Relaxed structures from a DFT study of the Lu adatom on Al-terminated C15 Al2Lu(111)

They can include metastable forms and reference structures, such as a clean host or a free molecule. Learned potentials proposed many of the starting structures, and made any amorphous part.

A slab (Al44Lu17), relaxed in r2SCAN with the first 24 atoms held:
61
Lattice="5.4473 -9.435 0 5.4473 9.435 0 0 0 24" pbc="T T F"
Al 4.085 -3.931 6.5
Al 6.809 -3.931 6.5
Al 5.447 -1.572 6.5
Al 1.362 0.786 6.5
Al 4.085 0.786 6.5
Al 6.809 0.786 6.5
Al 9.533 0.786 6.5
Al 2.724 3.145 6.5
Al 8.171 3.145 6.5
Al 4.085 5.504 6.5
Al 6.809 5.504 6.5
Al 5.447 7.863 6.5
Lu 5.447 -6.29 8.168
Lu 2.724 -1.572 8.168
Lu 8.171 -1.572 8.168
Lu 5.447 3.145 8.168
Al 2.724 -4.718 8.724
Al 0 0 8.724
Al 5.447 0 8.724
Al 2.724 4.718 8.724
Lu 5.447 -3.145 9.28
Lu 2.724 1.573 9.28
Lu 8.171 1.573 9.28
Lu 5.447 6.29 9.28
Al 5.447 -7.861 10.95
Al 4.087 -5.504 10.95
Al 6.808 -5.504 10.95
Al 4.081 -0.789 10.944
Al 6.814 -0.789 10.944
Al 5.447 1.578 10.944
Al 2.729 -3.151 10.962
Al 8.166 -3.151 10.962
Al 1.359 -0.779 10.962
Al 9.536 -0.779 10.962
Al 4.078 3.93 10.962
Al 6.817 3.93 10.963
Lu 5.447 6.29 12.533
Lu 5.447 -3.155 12.565
Lu 2.715 1.578 12.565
Lu 8.18 1.578 12.565
Al 5.447 -6.29 13.16
Al 2.722 -1.573 13.183
Al 8.172 -1.573 13.183
Al 5.447 3.146 13.183
Lu 5.447 0 13.673
Lu 2.723 -4.717 13.895
Lu 0 -0.001 13.896
Lu 2.724 4.718 13.896
Al 5.447 -4.702 15.334
Al 1.375 2.351 15.334
Al 9.519 2.351 15.334
Al 5.447 4.758 15.334
Al 4.12 7.056 15.334
Al 6.774 7.056 15.334
Al 4.108 -2.371 15.383
Al 6.786 -2.371 15.383
Al 2.725 0.026 15.383
Al 8.17 0.026 15.383
Al 4.064 2.345 15.383
Al 6.831 2.345 15.383
Lu 5.447 0 16.764

A slab (Al44Lu17), relaxed in r2SCAN with the first 24 atoms held:
61
Lattice="5.4473 -9.435 0 5.4473 9.435 0 0 0 24" pbc="T T F"
Al 4.085 -3.931 6.5
Al 6.809 -3.931 6.5
Al 5.447 -1.572 6.5
Al 1.362 0.786 6.5
Al 4.085 0.786 6.5
Al 6.809 0.786 6.5
Al 9.533 0.786 6.5
Al 2.724 3.145 6.5
Al 8.171 3.145 6.5
Al 4.085 5.504 6.5
Al 6.809 5.504 6.5
Al 5.447 7.863 6.5
Lu 5.447 -6.29 8.168
Lu 2.724 -1.572 8.168
Lu 8.171 -1.572 8.168
Lu 5.447 3.145 8.168
Al 2.724 -4.718 8.724
Al 0 0 8.724
Al 5.447 0 8.724
Al 2.724 4.718 8.724
Lu 5.447 -3.145 9.28
Lu 2.724 1.573 9.28
Lu 8.171 1.573 9.28
Lu 5.447 6.29 9.28
Al 5.447 -7.865 10.952
Al 4.084 -5.503 10.955
Al 6.81 -5.503 10.955
Al 2.724 -3.146 10.955
Al 8.171 -3.146 10.955
Al 1.359 -0.785 10.952
Al 4.087 -0.786 10.955
Al 6.808 -0.786 10.955
Al 9.535 -0.785 10.952
Al 5.447 1.568 10.955
Al 4.081 3.934 10.955
Al 6.813 3.934 10.955
Lu 5.447 -3.145 12.555
Lu 2.723 1.572 12.575
Lu 8.172 1.572 12.575
Lu 5.447 6.291 12.575
Al 5.447 -6.282 13.169
Al 2.73 -1.576 13.169
Al 8.164 -1.576 13.169
Al 5.447 3.145 13.185
Lu 2.73 -4.714 13.864
Lu 8.165 -4.714 13.864
Lu 0 0 13.892
Lu 5.447 -0.007 13.864
Al 5.447 -4.694 15.334
Al 4.106 -2.371 15.334
Al 6.788 -2.371 15.334
Al 2.713 0.003 15.334
Al 8.182 0.003 15.334
Al 1.359 2.348 15.334
Al 4.016 2.319 15.312
Al 6.879 2.318 15.312
Al 9.536 2.348 15.334
Al 5.447 4.798 15.311
Al 4.093 7.085 15.334
Al 6.801 7.084 15.334
Lu 5.447 3.147 17.672

A slab (Al44Lu17), relaxed in r2SCAN with the first 24 atoms held:
61
Lattice="5.4473 -9.435 0 5.4473 9.435 0 0 0 24" pbc="T T F"
Al 4.085 -3.931 6.5
Al 6.809 -3.931 6.5
Al 5.447 -1.572 6.5
Al 1.362 0.786 6.5
Al 4.085 0.786 6.5
Al 6.809 0.786 6.5
Al 9.533 0.786 6.5
Al 2.724 3.145 6.5
Al 8.171 3.145 6.5
Al 4.085 5.504 6.5
Al 6.809 5.504 6.5
Al 5.447 7.863 6.5
Lu 5.447 -6.29 8.168
Lu 2.724 -1.572 8.168
Lu 8.171 -1.572 8.168
Lu 5.447 3.145 8.168
Al 2.724 -4.718 8.724
Al 0 0 8.724
Al 5.447 0 8.724
Al 2.724 4.718 8.724
Lu 5.447 -3.145 9.28
Lu 2.724 1.573 9.28
Lu 8.171 1.573 9.28
Lu 5.447 6.29 9.28
Al 5.453 -7.864 10.953
Al 4.084 -5.503 10.951
Al 6.813 -5.508 10.953
Al 2.724 -3.147 10.951
Al 8.171 -3.149 10.956
Al 1.363 -0.78 10.953
Al 4.084 -0.78 10.953
Al 6.805 -0.784 10.956
Al 9.537 -0.784 10.956
Al 5.441 1.571 10.953
Al 4.081 3.927 10.953
Al 6.811 3.932 10.951
Lu 5.456 -3.14 12.548
Lu 8.171 1.564 12.548
Lu 5.439 6.295 12.547
Lu 2.724 1.572 12.612
Al 5.444 -6.288 13.174
Al 2.724 -1.578 13.174
Al 8.171 -1.572 13.178
Al 5.452 3.148 13.174
Lu 2.724 -4.717 13.883
Lu 8.171 -4.701 13.868
Lu 5.462 -0.008 13.869
Lu 10.88 -0.008 13.869
Al 6.79 -7.065 15.317
Al 5.429 -4.679 15.331
Al 4.109 -2.393 15.331
Al 6.792 -2.369 15.342
Al 2.724 -0.023 15.313
Al 8.171 0.02 15.342
Al 4.105 2.371 15.315
Al 6.851 2.356 15.331
Al 9.491 2.356 15.332
Al 5.466 4.756 15.331
Al 6.785 7.042 15.331
Al 4.103 7.066 15.342
Lu 2.728 1.567 17.732
